Relaxed surfaces of RuFe3 (Fm-3m)

Miller indices refer to the conventional cell with roughly a = 5.8 Å. A slab's termination, or an adsorbate's site, needn't be the most stable one. Unless it was free, the lattice is the bulk crystal's, which may come from another functional.

A (110) slab (15 Fe and 5 Ru atoms, net moment 44.2 μB), relaxed in RPBE:
20
Lattice="4.164 0 0 0 5.8888 0 0 0 22.7481" pbc="T T F"
Fe 2.082 1.48 7.225
Fe 2.082 4.409 7.225
Ru 0 0 7.26
Fe 0 2.944 7.255
Fe 2.082 0 9.3
Fe 0 1.469 9.295
Ru 2.082 2.944 9.285
Fe 0 4.42 9.295
Ru 0 0 11.374
Fe 2.082 1.469 11.374
Fe 0 2.944 11.374
Fe 2.082 4.42 11.374
Fe 2.082 0 13.448
Fe 0 1.469 13.453
Ru 2.082 2.944 13.463
Fe 0 4.42 13.453
Ru 0 0 15.488
Fe 2.082 1.48 15.523
Fe 0 2.944 15.493
Fe 2.082 4.409 15.523

A (110) slab with N added as an adsorbate (30 Fe, 1 N and 10 Ru atoms, net moment 87.6 μB), relaxed in RPBE with the first 24 atoms held:
41
Lattice="4.164 5.8888 0 -4.164 5.8888 0 0 0 22.7481" pbc="T T F"
Ru 0 0 6.01
Fe 0 2.944 6.005
Fe -2.082 4.409 5.975
Fe 2.082 4.409 5.975
Ru 0 5.889 6.01
Fe -2.082 7.368 5.975
Fe 2.082 7.368 5.975
Fe 0 8.833 6.005
Fe 0 1.469 8.045
Ru -2.082 2.944 8.035
Ru 2.082 2.944 8.035
Fe 0 4.42 8.045
Fe 0 7.358 8.045
Fe 0 10.308 8.045
Fe -2.082 5.889 8.05
Fe 2.082 5.889 8.05
Ru 0 0 10.124
Fe 0 2.944 10.124
Fe -2.082 4.42 10.124
Fe 2.082 4.42 10.124
Ru 0 5.889 10.124
Fe -2.082 7.358 10.124
Fe 2.082 7.358 10.124
Fe 0 8.833 10.124
Fe 0.012 1.46 12.22
Ru 2.085 2.97 12.201
Fe -0.005 4.428 12.219
Fe -2.079 5.889 12.19
Fe 2.084 5.889 12.215
Fe -0.005 7.349 12.219
Ru 2.085 8.807 12.201
Fe 0.012 10.318 12.22
Fe 0.005 2.943 14.238
Fe 0.005 8.834 14.238
Fe -2.075 4.156 14.319
Fe 2.086 4.479 14.294
Ru -4.034 5.889 14.281
Ru -0.119 5.889 14.28
Fe 2.086 7.299 14.294
Fe -2.075 7.622 14.319
N -2.076 5.889 14.958

A (110) slab with N added as an adsorbate (30 Fe, 1 N and 10 Ru atoms, net moment 87.6 μB), relaxed in RPBE with the first 24 atoms held:
41
Lattice="4.164 5.8888 0 -4.164 5.8888 0 0 0 22.7481" pbc="T T F"
Ru 0 0 6.01
Fe 0 2.944 6.005
Fe -2.082 4.409 5.975
Fe 2.082 4.409 5.975
Ru 0 5.889 6.01
Fe -2.082 7.368 5.975
Fe 2.082 7.368 5.975
Fe 0 8.833 6.005
Fe 0 1.469 8.045
Ru -2.082 2.944 8.035
Ru 2.082 2.944 8.035
Fe 0 4.42 8.045
Fe 0 7.358 8.045
Fe 0 10.308 8.045
Fe -2.082 5.889 8.05
Fe 2.082 5.889 8.05
Ru 0 0 10.124
Fe 0 2.944 10.124
Fe -2.082 4.42 10.124
Fe 2.082 4.42 10.124
Ru 0 5.889 10.124
Fe -2.082 7.358 10.124
Fe 2.082 7.358 10.124
Fe 0 8.833 10.124
Fe 0.003 1.466 12.197
Ru 2.079 2.941 12.216
Fe -0.004 4.42 12.206
Fe -2.094 5.89 12.219
Fe 2.089 5.894 12.215
Fe 0.004 7.354 12.208
Ru 2.084 8.829 12.223
Fe -0.001 10.296 12.177
Ru 0.019 5.897 14.233
Fe 0.003 8.85 14.231
Fe 0.002 2.953 14.253
Fe -2.076 4.428 14.282
Fe 2.071 4.396 14.275
Fe -2.044 7.398 14.308
Ru 0.002 11.739 14.306
Fe 2.053 7.428 14.362
N -0.48 1.516 15.258

A (110) slab with O added as an adsorbate (30 Fe, 1 O and 10 Ru atoms, net moment 87.9 μB), relaxed in RPBE with the first 24 atoms held:
41
Lattice="4.164 5.8888 0 -4.164 5.8888 0 0 0 22.7481" pbc="T T F"
Ru 0 0 6.01
Fe 0 2.944 6.005
Fe -2.082 4.409 5.975
Fe 2.082 4.409 5.975
Ru 0 5.889 6.01
Fe -2.082 7.368 5.975
Fe 2.082 7.368 5.975
Fe 0 8.833 6.005
Fe 0 1.469 8.045
Ru -2.082 2.944 8.035
Ru 2.082 2.944 8.035
Fe 0 4.42 8.045
Fe 0 7.358 8.045
Fe 0 10.308 8.045
Fe -2.082 5.889 8.05
Fe 2.082 5.889 8.05
Ru 0 0 10.124
Fe 0 2.944 10.124
Fe -2.082 4.42 10.124
Fe 2.082 4.42 10.124
Ru 0 5.889 10.124
Fe -2.082 7.358 10.124
Fe 2.082 7.358 10.124
Fe 0 8.833 10.124
Fe -0.01 1.462 12.216
Ru -2.08 2.964 12.225
Fe 0.008 4.412 12.19
Fe -2.078 5.889 12.198
Fe 2.084 5.889 12.185
Fe 0.008 7.366 12.19
Ru -2.08 8.814 12.225
Fe -0.01 10.316 12.216
Fe -0.005 2.968 14.225
Fe 2.101 4.411 14.249
Ru 0.066 5.889 14.2
Fe 2.101 7.366 14.249
Fe -0.005 8.81 14.225
Fe -2.076 4.397 14.321
Ru 4.112 5.889 14.273
Fe -2.076 7.381 14.321
O -2.588 5.889 15.402

A (110) slab with O added as an adsorbate (30 Fe, 1 O and 10 Ru atoms, net moment 88.5 μB), relaxed in RPBE with the first 24 atoms held:
41
Lattice="4.164 5.8888 0 -4.164 5.8888 0 0 0 22.7481" pbc="T T F"
Ru 0 0 6.01
Fe 0 2.944 6.005
Fe -2.082 4.409 5.975
Fe 2.082 4.409 5.975
Ru 0 5.889 6.01
Fe -2.082 7.368 5.975
Fe 2.082 7.368 5.975
Fe 0 8.833 6.005
Fe 0 1.469 8.045
Ru -2.082 2.944 8.035
Ru 2.082 2.944 8.035
Fe 0 4.42 8.045
Fe 0 7.358 8.045
Fe 0 10.308 8.045
Fe -2.082 5.889 8.05
Fe 2.082 5.889 8.05
Ru 0 0 10.124
Fe 0 2.944 10.124
Fe -2.082 4.42 10.124
Fe 2.082 4.42 10.124
Ru 0 5.889 10.124
Fe -2.082 7.358 10.124
Fe 2.082 7.358 10.124
Fe 0 8.833 10.124
Fe -0.001 1.472 12.204
Ru -2.07 2.944 12.213
Ru 2.08 2.944 12.201
Fe -0.001 4.417 12.204
Fe -2.086 5.9 12.205
Fe 2.078 5.877 12.205
Fe 0.001 7.366 12.192
Fe 0.001 10.3 12.192
Ru -0.035 5.91 14.198
Ru 4.129 5.868 14.198
Fe 0.031 8.833 14.212
Fe -0.068 2.944 14.3
Fe -2.098 4.421 14.263
Fe 2.066 7.357 14.263
Fe 2.072 4.41 14.357
Fe -2.092 7.368 14.357
O 1.472 2.944 15.419

A (110) slab with O added as an adsorbate (30 Fe, 1 O and 10 Ru atoms, net moment 88.7 μB), relaxed in RPBE with the first 24 atoms held:
41
Lattice="4.164 5.8888 0 -4.164 5.8888 0 0 0 22.7481" pbc="T T F"
Ru 0 0 6.01
Fe 0 2.944 6.005
Fe -2.082 4.409 5.975
Fe 2.082 4.409 5.975
Ru 0 5.889 6.01
Fe -2.082 7.368 5.975
Fe 2.082 7.368 5.975
Fe 0 8.833 6.005
Fe 0 1.469 8.045
Ru -2.082 2.944 8.035
Ru 2.082 2.944 8.035
Fe 0 4.42 8.045
Fe 0 7.358 8.045
Fe 0 10.308 8.045
Fe -2.082 5.889 8.05
Fe 2.082 5.889 8.05
Ru 0 0 10.124
Fe 0 2.944 10.124
Fe -2.082 4.42 10.124
Fe 2.082 4.42 10.124
Ru 0 5.889 10.124
Fe -2.082 7.358 10.124
Fe 2.082 7.358 10.124
Fe 0 8.833 10.124
Fe 0.004 1.482 12.205
Ru -2.082 2.944 12.223
Ru 2.082 2.944 12.186
Fe 0.004 4.406 12.205
Fe -2.082 5.882 12.197
Fe 2.082 5.896 12.197
Fe -0.004 7.371 12.205
Fe -0.004 10.295 12.205
Ru 0 0 14.201
Ru 0 5.889 14.201
Fe 0.05 2.944 14.322
Fe -2.082 4.383 14.275
Fe 2.082 4.498 14.3
Fe -2.082 7.279 14.3
Fe 2.082 7.395 14.275
Fe -0.05 8.833 14.322
O 2.082 2.944 15.34

A (110) slab (30 Fe and 10 Ru atoms, net moment 88.9 μB), relaxed in RPBE with the first 24 atoms held:
40
Lattice="4.164 5.8888 0 -4.164 5.8888 0 0 0 22.7481" pbc="T T F"
Ru 0 0 6.01
Fe 0 2.944 6.005
Fe -2.082 4.409 5.975
Fe 2.082 4.409 5.975
Ru 0 5.889 6.01
Fe -2.082 7.368 5.975
Fe 2.082 7.368 5.975
Fe 0 8.833 6.005
Fe 0 1.469 8.045
Ru -2.082 2.944 8.035
Ru 2.082 2.944 8.035
Fe 0 4.42 8.045
Fe 0 7.358 8.045
Fe 0 10.308 8.045
Fe -2.082 5.889 8.05
Fe 2.082 5.889 8.05
Ru 0 0 10.124
Fe 0 2.944 10.124
Fe -2.082 4.42 10.124
Fe 2.082 4.42 10.124
Ru 0 5.889 10.124
Fe -2.082 7.358 10.124
Fe 2.082 7.358 10.124
Fe 0 8.833 10.124
Fe -0.001 1.468 12.202
Ru -2.082 2.948 12.213
Fe 0.002 4.42 12.201
Fe -2.081 5.889 12.199
Fe 2.082 5.889 12.199
Fe 0.002 7.358 12.201
Ru -2.082 8.829 12.213
Fe -0.001 10.309 12.202
Fe 0.001 2.945 14.244
Ru -4.16 5.889 14.24
Ru -0.002 5.889 14.236
Fe 0.001 8.833 14.244
Fe -2.082 4.409 14.274
Fe 2.083 4.408 14.271
Fe -2.082 7.369 14.274
Fe 2.083 7.37 14.271
